Relaxed structures: Pca21 HfO2(110) on Cmcm Gd3NbO7(100)

2 cells of HfO2(110) on 1 of Gd3NbO7(100), with [1-10] along [001]; the film is strained by +4.7% and +3.8% in the plane and −2.4% along its normal. The learned potential PET-MAD placed the film on the substrate, for up to three pairs of terminations. DFT then relaxed up to 6 Å on each side of the interface, with the rest of the substrate held and the rest of the film rigid, and the same atoms of each slab alone.

The interface (30 Gd, 40 Hf, 10 Nb and 150 O atoms), relaxed in r2SCAN+rVV10:
230
Lattice="7.5122 0 0 0 10.5427 0 0 0 50.4" pbc="T T F"
O 7.463 9.856 6.742
Gd 6.602 8.081 6.981
Gd 1.891 3.354 7.08
O 3.684 4.6 7.065
O 7.458 4.152 7.227
O 0.633 6.842 7.824
O 1.923 1.734 8.388
O 5.418 8.884 8.509
O 5.644 6.01 8.569
Gd 0.153 0.171 8.701
Nb 0.011 5.308 8.738
Nb 3.892 5.193 8.836
O 5.669 1.207 8.931
O 1.929 4.581 8.913
O 1.945 9.504 9.087
Gd 3.875 10.472 9.085
O 3.493 6.618 10.047
O 4.106 3.902 10.133
O 7.315 3.943 10.197
O 0.08 6.518 10.409
Gd 5.645 7.71 10.411
Gd 1.867 2.825 10.451
Gd 1.73 8.036 10.618
Gd 5.763 2.407 10.693
O 3.476 1.3 10.946
O 7.185 9.268 10.947
O 0.343 1.33 10.981
O 4.107 9.238 11.006
Nb 0 0 12.415
Nb 3.756 0 12.415
O 5.634 0.698 12.415
O 5.634 3.838 12.415
O 1.878 3.906 12.415
Gd 0 5.271 12.415
Gd 3.756 5.271 12.415
O 5.634 6.637 12.415
O 1.878 6.705 12.415
O 1.878 9.845 12.415
O 0.239 1.304 13.875
O 3.517 1.304 13.875
O 3.995 9.238 13.875
O 7.274 9.238 13.875
Gd 5.634 2.444 14.14
Gd 1.878 8.098 14.14
Gd 1.878 2.827 14.405
Gd 5.634 7.716 14.405
O 3.995 3.967 14.67
O 7.274 3.967 14.67
O 0.239 6.576 14.67
O 3.517 6.576 14.67
Gd 0 0 16.13
Gd 3.756 0 16.13
O 1.878 1.433 16.13
O 5.634 1.366 16.13
O 1.878 4.574 16.13
Nb 0 5.271 16.13
Nb 3.756 5.271 16.13
O 5.634 5.969 16.13
O 5.634 9.11 16.13
O 1.878 9.177 16.13
O 3.995 3.967 17.59
O 7.274 3.967 17.59
O 0.239 6.576 17.59
O 3.517 6.576 17.59
Gd 1.878 2.827 17.855
Gd 5.634 7.716 17.855
Gd 5.634 2.444 18.12
Gd 1.878 8.098 18.12
O 0.239 1.304 18.385
O 3.517 1.304 18.385
O 3.995 9.238 18.385
O 7.274 9.238 18.385
Gd 0.028 5.278 19.617
O 1.907 6.628 19.777
O 5.619 6.569 19.779
O 1.869 9.81 19.842
Nb 3.745 10.541 19.834
Nb 0.001 0.013 19.86
O 5.624 0.7 19.864
O 1.837 3.821 19.944
O 5.735 3.8 19.907
Gd 3.753 5.196 19.926
O 4.022 9.177 21.231
O 3.437 1.239 21.332
O 0.311 1.27 21.322
O 7.205 9.211 21.281
Gd 1.873 8.062 21.528
Gd 5.592 2.354 21.67
Gd 5.612 7.646 21.773
O 0.184 6.439 21.896
O 3.546 6.561 22.049
Gd 1.904 2.765 22.061
O 4.039 3.94 22.163
O 7.197 3.611 22.736
O 1.906 4.817 23.328
O 5.57 1.085 23.405
Nb 0.065 5.282 23.385
O 1.804 9.158 23.359
Gd 3.759 10.314 23.382
O 5.696 5.974 23.504
Gd 7.439 10.395 23.485
Nb 3.798 5.328 23.57
O 5.539 8.818 23.635
O 1.95 1.455 23.894
O 3.839 3.985 24.98
O 0.237 5.851 25.206
O 3.741 6.479 25.197
Gd 5.854 7.541 25.375
O 3.842 0.008 25.679
Gd 2.96 2.093 25.738
O 7.058 9.686 25.661
O 5.772 5.587 26.735
Hf 3.837 5.102 26.823
O 1.714 3.575 27.078
Hf 0.238 5.066 27.164
O 4.572 3.101 27.324
O 4.915 8.287 27.306
O 1.788 0.933 27.351
O 1.734 8.8 27.363
Hf 3.515 9.721 27.377
Hf 0.253 10.15 27.35
O 1.866 6.172 27.473
O 7.175 3.63 28.648
O 4.235 0.471 28.72
O 6.986 0.998 28.826
O 4.165 5.783 28.788
O 7.152 8.819 28.769
Hf 1.403 2.359 28.899
O 7.115 6.272 28.943
Hf 5.23 2.358 29.013
Hf 1.456 7.502 29.013
Hf 5.348 7.499 29.156
O 3.32 8.467 29.43
O 3.21 3.06 29.568
O 1.721 0.407 30.009
O 1.749 5.67 30.135
Hf 7.22 4.867 30.532
Hf 7.185 10.202 30.526
Hf 3.58 4.94 30.603
Hf 3.578 10.275 30.647
O 5.471 3.651 30.703
O 0.821 3.075 30.846
O 5.482 8.916 30.758
O 5.288 1.007 30.913
O 5.313 6.275 30.93
O 0.893 8.402 30.881
O 0.208 0.49 32.277
O 3.294 3.651 32.252
O 0.208 5.762 32.277
O 3.294 8.922 32.252
O 3.089 1.026 32.434
O 3.089 6.297 32.434
Hf 5.009 2.329 32.54
Hf 5.009 7.6 32.54
Hf 1.355 2.292 32.651
Hf 1.355 7.564 32.651
O 6.845 3.097 33.084
O 6.845 8.368 33.084
O 5.323 0.476 33.61
O 5.323 5.747 33.61
Hf 3.275 4.931 34.035
Hf 3.275 10.202 34.035
Hf 7.145 4.969 34.153
Hf 7.145 10.24 34.153
O 1.564 3.65 34.257
O 1.564 8.921 34.257
O 1.362 1.004 34.438
O 4.452 3.141 34.412
O 1.362 6.275 34.438
O 4.452 8.412 34.412
O 3.812 0.49 35.808
O 6.898 3.651 35.783
O 3.812 5.762 35.808
O 6.898 8.922 35.783
O 6.693 1.026 35.966
O 6.693 6.297 35.966
Hf 1.1 2.329 36.072
Hf 1.1 7.6 36.072
Hf 4.958 2.292 36.182
Hf 4.958 7.564 36.182
O 2.936 3.097 36.616
O 2.936 8.368 36.616
O 1.414 0.476 37.142
O 1.414 5.747 37.142
Hf 6.878 4.931 37.567
Hf 6.878 10.202 37.567
Hf 3.237 4.969 37.684
Hf 3.237 10.24 37.684
O 5.168 3.65 37.788
O 5.168 8.921 37.788
O 0.543 3.141 37.944
O 0.543 8.412 37.944
O 4.966 1.004 37.97
O 4.966 6.275 37.97
O 3.058 3.626 39.282
O 3.058 8.898 39.282
O 7.304 0.52 39.366
O 7.304 5.791 39.366
O 2.743 0.971 39.484
O 2.743 6.242 39.484
Hf 1.001 2.171 39.645
Hf 4.733 2.338 39.601
Hf 1.001 7.442 39.645
Hf 4.733 7.61 39.601
O 6.483 3.146 40.224
O 6.483 8.417 40.224
O 4.931 0.579 40.898
O 4.931 5.85 40.898
Hf 2.9 4.806 41.076
Hf 2.9 10.077 41.076
O 1.273 3.505 41.235
O 1.273 8.777 41.235
Hf 6.797 4.996 41.436
Hf 6.797 10.267 41.436
O 1.044 0.892 41.53
O 4.061 3.036 41.471
O 1.044 6.163 41.53
O 4.061 8.307 41.471
O 3.409 0.029 42.902
Hf 4.31 1.725 42.933
Hf 0.709 2.397 42.945
O 3.409 5.3 42.902
Hf 4.31 6.996 42.933
Hf 0.709 7.668 42.945
O 6.366 1.332 43.029
O 6.366 6.604 43.029
O 7.042 3.969 43.09
O 7.042 9.24 43.09
O 2.52 2.405 43.748
O 2.52 7.676 43.748

The strained slab of Pca21 HfO2(110) alone (40 Hf and 80 O atoms), relaxed in r2SCAN+rVV10:
120
Lattice="7.5122 0 0 0 10.5427 0 0 0 30.72" pbc="T T F"
O 5.747 5.059 6.733
O 5.747 10.33 6.732
O 1.237 1.334 7.394
O 1.237 6.606 7.394
O 1.898 3.969 7.476
Hf 3.953 4.381 7.53
Hf 0.041 5.047 7.533
O 1.898 9.241 7.476
Hf 3.953 9.652 7.53
Hf 0.041 10.318 7.532
O 4.845 2.681 7.58
O 4.845 7.953 7.58
O 7.213 3.543 8.945
O 7.213 8.815 8.945
O 4.221 0.395 9.009
Hf 1.472 2.376 9.041
O 4.221 5.667 9.009
Hf 1.472 7.647 9.041
O 6.994 0.883 9.241
O 6.994 6.154 9.241
Hf 5.365 2.183 9.399
Hf 5.366 7.455 9.399
O 3.341 3.208 9.598
O 3.341 8.48 9.598
O 1.782 0.505 10.244
O 1.782 5.776 10.244
Hf 7.251 4.817 10.822
Hf 7.251 10.089 10.822
Hf 3.532 4.977 10.871
Hf 3.532 10.248 10.871
O 5.523 3.611 11.002
O 5.523 8.882 11.002
O 0.949 3.15 11.106
O 0.949 8.422 11.106
O 5.216 0.991 11.197
O 5.216 6.262 11.197
O 0.218 0.495 12.528
O 3.303 3.655 12.504
O 0.218 5.766 12.528
O 3.303 8.927 12.504
O 3.098 1.03 12.686
O 3.098 6.302 12.686
Hf 5.018 2.334 12.792
Hf 5.018 7.605 12.792
Hf 1.364 2.297 12.903
Hf 1.364 7.568 12.903
O 6.854 3.102 13.336
O 6.854 8.373 13.336
O 5.332 0.481 13.862
O 5.332 5.752 13.862
Hf 3.284 4.936 14.287
Hf 3.284 10.207 14.287
Hf 7.155 4.974 14.405
Hf 7.155 10.245 14.405
O 1.573 3.655 14.508
O 1.573 8.926 14.508
O 1.371 1.009 14.69
O 4.461 3.146 14.664
O 1.371 6.28 14.69
O 4.461 8.417 14.664
O 6.907 3.655 16.035
O 6.907 8.927 16.035
O 3.821 0.495 16.06
O 3.821 5.766 16.06
O 6.702 1.03 16.218
O 6.702 6.302 16.218
Hf 1.109 2.334 16.323
Hf 1.109 7.605 16.323
Hf 4.967 2.297 16.434
Hf 4.967 7.568 16.434
O 2.946 3.102 16.868
O 2.946 8.373 16.868
O 1.423 0.481 17.393
O 1.423 5.752 17.393
Hf 6.888 4.936 17.819
Hf 6.888 10.207 17.819
Hf 3.246 4.974 17.936
Hf 3.246 10.245 17.936
O 5.177 3.655 18.04
O 5.177 8.926 18.04
O 4.975 1.009 18.222
O 0.552 3.146 18.196
O 4.975 6.28 18.222
O 0.552 8.417 18.196
O 3.067 3.631 19.534
O 3.067 8.902 19.534
O 7.314 0.525 19.618
O 7.314 5.796 19.618
O 2.752 0.976 19.736
O 2.752 6.247 19.736
Hf 1.011 2.175 19.896
Hf 4.742 2.343 19.853
Hf 1.011 7.447 19.896
Hf 4.742 7.614 19.853
O 6.492 3.151 20.476
O 6.492 8.422 20.476
O 4.94 0.584 21.15
O 4.94 5.855 21.15
Hf 2.909 4.81 21.328
Hf 2.909 10.082 21.328
O 1.282 3.51 21.487
O 1.282 8.781 21.487
O 4.07 3.041 21.723
Hf 6.806 5 21.688
O 4.07 8.312 21.723
Hf 6.806 10.272 21.688
O 1.053 0.896 21.782
O 1.053 6.168 21.782
O 3.419 0.034 23.154
Hf 4.32 1.73 23.185
Hf 0.719 2.402 23.197
O 3.419 5.305 23.154
Hf 4.32 7.001 23.185
Hf 0.719 7.673 23.197
O 6.375 1.337 23.281
O 7.051 3.973 23.342
O 6.375 6.609 23.281
O 7.051 9.245 23.342
O 2.529 2.409 24
O 2.529 7.681 24

The interface (30 Gd, 40 Hf, 10 Nb and 150 O atoms), relaxed in r2SCAN+rVV10:
230
Lattice="7.5122 0 0 0 10.5427 0 0 0 50.4" pbc="T T F"
O 7.463 9.856 6.94
Gd 6.602 8.081 7.178
Gd 1.891 3.354 7.278
O 3.684 4.6 7.263
O 7.458 4.152 7.425
O 0.633 6.842 8.021
O 1.923 1.734 8.586
O 5.418 8.884 8.707
O 5.644 6.01 8.767
Gd 0.153 0.171 8.898
Nb 0.011 5.308 8.935
Nb 3.892 5.193 9.033
O 5.669 1.207 9.128
O 1.929 4.581 9.11
O 1.945 9.504 9.285
Gd 3.875 10.472 9.282
O 3.493 6.618 10.245
O 4.106 3.902 10.33
O 7.315 3.943 10.395
Gd 1.867 2.825 10.648
O 0.08 6.518 10.607
Gd 5.645 7.71 10.609
Gd 1.73 8.036 10.816
Gd 5.763 2.407 10.89
O 3.476 1.3 11.144
O 7.185 9.268 11.144
O 0.343 1.33 11.179
O 4.107 9.238 11.203
Nb 0 0 12.613
Nb 3.756 0 12.613
O 5.634 0.698 12.613
O 5.634 3.838 12.613
O 1.878 3.906 12.613
Gd 0 5.271 12.613
Gd 3.756 5.271 12.613
O 5.634 6.637 12.613
O 1.878 6.705 12.613
O 1.878 9.845 12.613
O 0.239 1.304 14.072
O 3.517 1.304 14.072
O 3.995 9.238 14.072
O 7.274 9.238 14.072
Gd 5.634 2.444 14.337
Gd 1.878 8.098 14.337
Gd 1.878 2.827 14.603
Gd 5.634 7.716 14.603
O 3.995 3.967 14.868
O 7.274 3.967 14.868
O 0.239 6.576 14.868
O 3.517 6.576 14.868
Gd 0 0 16.328
Gd 3.756 0 16.328
O 1.878 1.433 16.328
O 5.634 1.366 16.328
O 1.878 4.574 16.328
Nb 0 5.271 16.328
Nb 3.756 5.271 16.328
O 5.634 5.969 16.328
O 5.634 9.11 16.328
O 1.878 9.177 16.328
O 3.995 3.967 17.787
O 7.274 3.967 17.787
O 0.239 6.576 17.787
O 3.517 6.576 17.787
Gd 1.878 2.827 18.052
Gd 5.634 7.716 18.052
Gd 5.634 2.444 18.318
Gd 1.878 8.098 18.318
O 0.239 1.304 18.583
O 3.517 1.304 18.583
O 3.995 9.238 18.583
O 7.274 9.238 18.583
Gd 7.503 5.259 19.803
Nb 7.465 0.023 20.032
O 1.762 3.871 20.017
Gd 3.73 5.258 19.977
O 1.868 6.672 20.036
O 1.886 9.823 20.042
Nb 3.732 0.008 20.051
O 5.622 0.718 20.063
O 5.728 3.815 20.075
O 5.646 6.642 20.065
O 0.368 1.273 21.45
O 3.43 1.286 21.525
O 4.1 9.229 21.485
O 7.266 9.221 21.498
Gd 1.987 8.117 21.787
O 3.724 4.161 21.921
Gd 5.421 2.587 21.983
Gd 1.852 2.837 22.113
Gd 5.655 7.707 22.112
O 3.56 6.634 22.441
O 0.38 6.595 22.479
O 7.254 3.829 22.661
Gd 0.113 0.011 23.418
O 5.716 1.01 23.393
O 1.922 9.232 23.623
Nb 3.843 5.148 23.703
Nb 0.108 5.293 23.733
O 5.691 5.914 23.653
Gd 3.806 10.482 23.672
O 1.838 1.531 23.925
O 1.909 4.561 24.034
O 4.407 3.429 24.144
O 5.731 8.841 24.092
Gd 2.77 2.626 25.65
O 7.344 5.745 25.613
O 3.843 5.865 25.588
Gd 5.574 7.3 25.656
O 3.74 0.645 25.794
O 1.299 1.577 27.112
O 4.464 3.469 27.187
O 4.785 8.691 27.202
O 1.878 4.09 27.397
O 1.83 6.609 27.375
Hf 3.575 5.345 27.625
Hf 0.168 5.352 27.628
O 1.929 9.538 27.642
Hf 3.817 10.421 27.575
Hf 0.131 0.115 27.781
O 5.686 6.199 27.798
O 5.737 0.866 27.9
O 7.115 3.56 28.499
O 7.21 8.71 28.459
Hf 5.27 2.717 28.914
Hf 1.809 7.956 28.942
Hf 1.722 2.685 28.952
O 3.387 1.384 29.081
Hf 5.401 7.945 29.131
O 3.54 6.683 29.282
O 3.593 4.05 29.422
O 0.477 6.227 29.436
O 0.537 0.94 29.484
O 3.78 9.256 29.456
O 5.544 1.422 30.689
O 1.184 3.487 30.739
O 5.659 6.646 30.749
O 1.246 8.797 30.762
O 5.908 9.289 30.938
Hf 3.924 0.084 31.033
O 5.828 4.055 30.97
Hf 3.928 5.336 31.052
Hf 0.036 5.28 31.171
Hf 0.079 10.526 31.225
O 2.112 0.841 31.584
O 2.095 6.105 31.588
O 3.605 3.474 32.129
O 3.641 8.749 32.128
Hf 5.68 2.658 32.538
Hf 5.68 7.93 32.538
Hf 1.809 2.696 32.655
Hf 1.809 7.968 32.655
O 7.391 1.377 32.759
O 7.391 6.648 32.759
O 4.503 0.868 32.915
O 0.08 4.003 32.941
O 4.503 6.139 32.915
O 0.08 9.274 32.941
O 2.057 1.378 34.286
O 5.142 3.489 34.311
O 2.057 6.649 34.286
O 5.142 8.76 34.311
O 2.262 4.024 34.469
O 2.262 9.296 34.469
Hf 0.342 0.056 34.574
Hf 0.342 5.328 34.574
Hf 3.996 0.019 34.685
Hf 3.996 5.291 34.685
O 6.018 0.824 35.118
O 6.018 6.096 35.118
O 0.028 3.475 35.644
O 0.028 8.746 35.644
Hf 2.076 2.658 36.069
Hf 2.076 7.93 36.069
Hf 5.718 2.696 36.187
Hf 5.718 7.968 36.187
O 3.787 1.377 36.291
O 3.787 6.648 36.291
O 0.899 0.868 36.447
O 0.899 6.139 36.447
O 3.989 4.003 36.473
O 3.989 9.274 36.473
O 5.965 1.378 37.818
O 1.539 3.489 37.843
O 5.965 6.649 37.818
O 1.539 8.76 37.843
O 6.17 4.024 38.001
O 6.17 9.296 38.001
Hf 4.251 0.056 38.106
Hf 4.251 5.328 38.106
Hf 0.393 0.019 38.217
Hf 0.393 5.291 38.217
O 2.414 0.824 38.65
O 2.414 6.096 38.65
O 3.938 3.477 39.187
O 3.938 8.748 39.187
Hf 6.026 2.623 39.539
Hf 6.026 7.895 39.539
Hf 2.086 2.712 39.694
Hf 2.086 7.984 39.694
O 0.209 1.438 39.767
O 0.209 6.71 39.767
O 4.845 0.835 40.012
O 0.417 4.039 40.05
O 4.845 6.106 40.012
O 0.417 9.31 40.05
O 2.433 1.381 41.332
O 5.554 3.513 41.324
O 2.433 6.652 41.332
O 5.554 8.784 41.324
O 2.558 4.009 41.551
O 2.558 9.28 41.551
Hf 4.296 5.246 41.807
Hf 4.296 10.517 41.807
Hf 0.708 -0.001 41.898
Hf 0.708 5.27 41.898
O 6.372 0.815 42.227
O 6.372 6.086 42.227
Hf 2.494 2.516 43.031
Hf 5.92 2.673 43.031
O 0.335 3.536 43.026
Hf 2.494 7.788 43.031
Hf 5.92 7.944 43.031
O 0.335 8.808 43.026
O 4.193 1.393 43.251
O 4.193 6.664 43.251
O 1.336 0.989 43.543
O 4.33 3.852 43.516
O 1.336 6.26 43.543
O 4.33 9.124 43.516

The strained slab of Pca21 HfO2(110) alone (40 Hf and 80 O atoms), relaxed in r2SCAN+rVV10:
120
Lattice="7.5122 0 0 0 10.5427 0 0 0 30.24" pbc="T T F"
O 1.7 1.202 7
O 4.718 3.598 6.959
O 1.699 6.473 7
O 4.718 8.869 6.959
O 1.869 4.011 7.289
O 1.869 9.282 7.289
Hf 0.127 0.007 7.477
O 5.714 0.871 7.503
Hf 3.575 5.119 7.486
Hf 0.126 5.278 7.477
O 5.714 6.143 7.503
Hf 3.575 10.391 7.486
O 7.191 3.426 8.285
O 7.191 8.697 8.285
Hf 5.343 2.615 8.615
Hf 5.343 7.886 8.616
Hf 1.747 2.575 8.706
Hf 1.747 7.846 8.706
O 3.492 1.355 8.962
O 3.492 6.626 8.962
O 0.488 0.851 9.186
O 3.663 4 9.19
O 0.488 6.122 9.186
O 3.663 9.271 9.19
O 5.635 1.427 10.463
O 1.217 3.456 10.5
O 5.635 6.698 10.463
O 1.217 8.728 10.5
Hf 3.979 0.079 10.821
O 5.858 4.092 10.769
Hf 3.979 5.35 10.821
O 5.858 9.363 10.769
Hf 0.058 5.251 10.978
Hf 0.058 10.522 10.978
O 2.123 0.83 11.327
O 2.123 6.101 11.327
O 3.635 3.478 11.888
O 3.635 8.75 11.888
Hf 5.701 2.657 12.293
Hf 5.701 7.929 12.293
Hf 1.831 2.695 12.411
Hf 1.831 7.966 12.411
O 7.412 1.376 12.514
O 7.412 6.647 12.514
O 4.525 0.867 12.67
O 0.102 4.001 12.696
O 4.525 6.138 12.67
O 0.102 9.273 12.696
O 2.079 1.377 14.041
O 2.079 6.648 14.041
O 5.164 3.488 14.066
O 5.164 8.759 14.066
O 2.284 4.023 14.224
O 2.284 9.295 14.224
Hf 0.364 0.055 14.33
Hf 0.364 5.327 14.33
Hf 4.018 0.018 14.44
Hf 4.018 5.29 14.44
O 6.04 0.823 14.874
O 6.04 6.095 14.874
O 0.05 3.474 15.4
O 0.05 8.745 15.4
Hf 2.098 2.657 15.825
Hf 2.098 7.929 15.825
Hf 5.739 2.695 15.942
Hf 5.739 7.966 15.942
O 3.809 1.376 16.046
O 3.809 6.647 16.046
O 0.921 0.867 16.202
O 4.011 4.001 16.228
O 0.921 6.138 16.202
O 4.011 9.273 16.228
O 5.987 1.377 17.573
O 1.56 3.488 17.598
O 5.987 6.648 17.573
O 1.56 8.759 17.598
O 6.192 4.023 17.756
O 6.192 9.295 17.756
Hf 4.273 0.055 17.861
Hf 4.273 5.327 17.861
Hf 0.414 0.018 17.972
Hf 0.414 5.29 17.972
O 2.436 0.823 18.405
O 2.436 6.095 18.405
O 3.96 3.475 18.942
O 3.96 8.747 18.942
Hf 6.048 2.622 19.294
Hf 6.048 7.894 19.294
Hf 2.108 2.711 19.449
Hf 2.108 7.982 19.449
O 0.23 1.437 19.522
O 0.23 6.709 19.522
O 4.866 0.834 19.767
O 0.438 4.038 19.805
O 4.866 6.105 19.767
O 0.438 9.309 19.805
O 2.455 1.38 21.087
O 5.576 3.511 21.08
O 2.455 6.651 21.087
O 5.576 8.783 21.08
O 2.579 4.008 21.306
O 2.579 9.279 21.306
Hf 4.317 5.245 21.563
Hf 4.317 10.516 21.563
Hf 0.73 5.269 21.654
Hf 0.73 10.541 21.654
O 6.394 0.814 21.983
O 6.394 6.085 21.983
Hf 2.515 2.515 22.787
Hf 5.942 2.672 22.786
O 0.356 3.535 22.781
Hf 2.515 7.787 22.787
Hf 5.942 7.943 22.786
O 0.356 8.806 22.781
O 4.214 1.392 23.006
O 4.214 6.663 23.006
O 1.357 0.988 23.299
O 4.352 3.851 23.271
O 1.357 6.259 23.299
O 4.352 9.123 23.271

The interface (30 Gd, 40 Hf, 10 Nb and 150 O atoms), relaxed in r2SCAN+rVV10:
230
Lattice="7.5122 0 0 0 10.5427 0 0 0 50.4" pbc="T T F"
Gd 1.875 3.152 6.95
Gd 5.632 7.391 6.95
O 3.874 3.9 7.154
O 7.394 3.902 7.153
O 0.123 6.66 7.173
O 3.631 6.656 7.17
O 1.874 1.576 8.272
O 5.633 8.964 8.273
Nb 0.005 5.275 8.457
Nb 3.759 5.271 8.456
O 1.88 4.631 8.606
O 5.636 5.907 8.602
O 5.634 1.145 8.797
O 1.879 9.396 8.8
Gd 3.755 0.001 8.928
Gd 0 10.541 8.928
O 3.944 3.967 10.054
O 7.324 3.966 10.052
O 0.185 6.569 10.062
O 3.57 6.57 10.061
Gd 1.878 2.901 10.287
Gd 5.634 7.641 10.288
Gd 5.635 2.582 10.441
Gd 1.879 7.958 10.443
O 0.342 1.282 10.781
O 3.411 1.282 10.781
O 4.099 9.261 10.782
O 7.168 9.26 10.783
Nb 0 0 12.247
Nb 3.756 0 12.247
O 5.634 0.698 12.247
O 5.634 3.838 12.247
O 1.878 3.906 12.247
Gd 0 5.271 12.247
Gd 3.756 5.271 12.247
O 5.634 6.637 12.247
O 1.878 6.705 12.247
O 1.878 9.845 12.247
O 0.239 1.304 13.707
O 3.517 1.304 13.707
O 3.995 9.238 13.707
O 7.274 9.238 13.707
Gd 5.634 2.444 13.972
Gd 1.878 8.098 13.972
Gd 1.878 2.827 14.237
Gd 5.634 7.716 14.237
O 3.995 3.967 14.502
O 7.274 3.967 14.502
O 0.239 6.576 14.502
O 3.517 6.576 14.502
Gd 0 0 15.962
Gd 3.756 0 15.962
O 1.878 1.433 15.962
O 5.634 1.366 15.962
O 1.878 4.574 15.962
Nb 0 5.271 15.962
Nb 3.756 5.271 15.962
O 5.634 5.969 15.962
O 5.634 9.11 15.962
O 1.878 9.177 15.962
O 3.995 3.967 17.422
O 7.274 3.967 17.422
O 0.239 6.576 17.422
O 3.517 6.576 17.422
Gd 1.878 2.827 17.687
Gd 5.634 7.716 17.687
Gd 5.634 2.444 17.952
Gd 1.878 8.098 17.952
O 0.239 1.304 18.217
O 3.517 1.304 18.217
O 3.995 9.238 18.217
O 7.274 9.238 18.217
Gd 3.735 5.275 19.483
O 1.869 6.647 19.646
O 5.633 6.596 19.641
Nb 3.759 0.003 19.679
Nb 7.507 0.002 19.69
O 5.638 0.733 19.7
O 5.576 3.846 19.703
O 1.915 3.862 19.721
Gd 0.003 5.221 19.678
O 1.882 9.836 19.665
O 0.332 1.276 21.144
O 3.465 1.279 21.147
O 4.044 9.188 21.062
O 7.224 9.199 21.075
Gd 1.876 8.114 21.404
Gd 5.665 2.449 21.509
Gd 5.617 7.622 21.646
Gd 1.903 2.829 21.772
O 7.334 3.973 21.964
O 3.442 6.516 22.027
O 0.258 6.625 22.006
O 4.011 3.777 22.366
O 5.688 1.206 23.242
O 5.609 5.765 23.159
O 1.916 9.298 23.167
Gd 3.792 10.511 23.214
O 5.636 9.012 23.304
Gd 0.015 10.475 23.261
Nb 7.444 5.334 23.396
O 1.843 4.675 23.468
Nb 3.711 5.315 23.473
O 1.838 1.501 23.635
O 7.324 4.114 24.996
O 3.93 6.577 24.998
O 7.381 6.617 25.016
Gd 1.737 2.982 25.212
Gd 5.649 8.225 25.247
O 3.637 4.111 25.36
O 4.149 10.003 25.482
O 7.215 9.852 25.612
Hf 7.43 5.387 26.662
Hf 3.894 5.496 26.788
O 1.819 1.292 26.895
O 1.947 6.311 27.053
O 5.48 6.899 27.073
O 1.171 3.862 27.223
Hf 3.413 10.474 27.161
Hf 0.237 10.508 27.324
O 5.766 4.377 27.419
O 1.941 9.192 27.545
O 6.274 1.262 27.734
O 3.551 3.928 28.449
O 4.412 9.35 28.479
Hf 1.812 2.676 28.71
Hf 5.479 2.806 28.706
O 7.355 6.515 28.663
Hf 1.752 7.424 28.685
O 3.668 1.31 28.848
O 7.189 9.135 28.842
O 3.73 6.641 28.913
Hf 5.592 7.699 28.925
O 7.434 3.364 29.377
O 1.092 0.803 29.454
O 1.659 5.718 30.006
Hf 3.601 5.073 30.3
Hf 3.799 10.334 30.318
Hf 7.29 5.12 30.415
O 2.412 8.66 30.54
Hf 7.189 10.458 30.511
O 5.623 1.201 30.596
O 2.437 3.26 30.65
O 5.314 3.872 30.592
O 5.655 6.485 30.629
O 5.409 9.12 30.741
O 0.075 3.857 32.036
O 0.075 9.129 32.036
O 3.16 0.697 32.061
O 3.16 5.968 32.061
O 0.28 1.232 32.218
O 0.28 6.504 32.218
Hf 5.872 2.536 32.324
Hf 5.872 7.807 32.324
Hf 2.014 2.499 32.435
Hf 2.014 7.77 32.435
O 4.036 3.304 32.868
O 4.036 8.575 32.868
O 5.558 0.683 33.394
O 5.558 5.954 33.394
Hf 0.094 5.138 33.819
Hf 0.094 10.409 33.819
Hf 3.736 5.176 33.937
Hf 3.736 10.447 33.937
O 1.805 3.856 34.041
O 1.805 9.128 34.041
O 2.007 1.211 34.222
O 6.429 3.348 34.196
O 2.007 6.482 34.222
O 6.429 8.619 34.196
O 7.069 0.697 35.593
O 3.983 3.857 35.568
O 7.069 5.968 35.593
O 3.983 9.129 35.568
O 4.188 1.232 35.75
O 4.188 6.504 35.75
Hf 2.269 2.536 35.856
Hf 2.269 7.807 35.856
Hf 5.923 2.499 35.967
Hf 5.923 7.77 35.967
O 0.432 3.304 36.4
O 0.432 8.575 36.4
O 1.955 0.683 36.926
O 1.955 5.954 36.926
Hf 4.003 5.138 37.351
Hf 4.003 10.409 37.351
Hf 0.132 5.176 37.469
Hf 0.132 10.447 37.469
O 5.713 3.856 37.572
O 5.713 9.128 37.572
O 2.826 3.348 37.728
O 2.826 8.619 37.728
O 5.915 1.211 37.754
O 5.915 6.482 37.754
O 0.311 3.833 39.066
O 0.311 9.104 39.066
O 3.577 0.727 39.15
O 3.577 5.998 39.15
O 0.626 1.178 39.268
O 0.626 6.449 39.268
Hf 2.367 2.377 39.429
Hf 6.148 2.545 39.385
Hf 2.367 7.649 39.429
Hf 6.148 7.816 39.385
O 4.398 3.353 40.008
O 4.398 8.624 40.008
O 5.95 0.786 40.682
O 5.95 6.057 40.682
Hf 0.469 5.012 40.861
Hf 0.469 10.284 40.861
O 2.096 3.712 41.019
O 2.096 8.983 41.019
Hf 4.084 5.202 41.22
Hf 4.084 10.474 41.22
O 2.325 1.098 41.315
O 6.82 3.242 41.255
O 2.325 6.37 41.315
O 6.82 8.514 41.255
O 7.472 0.235 42.686
Hf 6.571 1.932 42.717
Hf 2.66 2.604 42.729
O 7.472 5.507 42.686
Hf 6.571 7.203 42.717
Hf 2.66 7.875 42.729
O 4.515 1.539 42.813
O 4.515 6.811 42.813
O 3.839 4.175 42.875
O 3.839 9.447 42.875
O 0.849 2.611 43.533
O 0.849 7.883 43.533
